Relaxed surfaces of MoTe2 (P63/mmc)

Miller indices refer to the conventional cell with roughly a = 3.5 Å, c = 13.8 Å. A slab's termination, or an adsorbate's site, needn't be the most stable one. Unless it was free, the lattice is the bulk crystal's, which may come from another functional.

A (0001) slab (2 Mo and 4 Te atoms), relaxed in r2SCAN+rVV10:
6
Lattice="3.4382 0 0 -1.7191 2.9776 0 0 0 24.8958" pbc="T T F"
Te 0 1.985 7.011
Mo 1.719 0.993 8.843
Te 0 1.985 10.678
Te 1.719 0.993 14.218
Mo 0 1.985 16.053
Te 1.719 0.993 17.885

A (0001) slab (4 Mo and 8 Te atoms), relaxed in r2SCAN+rVV10 with the first 6 atoms held:
12
Lattice="3.4382 0 0 -1.7191 2.9776 0 0 0 38.3356" pbc="T T F"
Te 1.719 0.993 14.01
Mo 0 1.985 15.808
Te 1.719 0.993 17.606
Te 0 1.985 20.73
Mo 1.719 0.993 22.528
Te 0 1.985 24.326
Te 0 1.985 6.798
Mo 1.719 0.993 8.63
Te 0 1.985 10.465
Te 1.719 0.993 27.871
Mo 0 1.985 29.706
Te 1.719 0.993 31.538
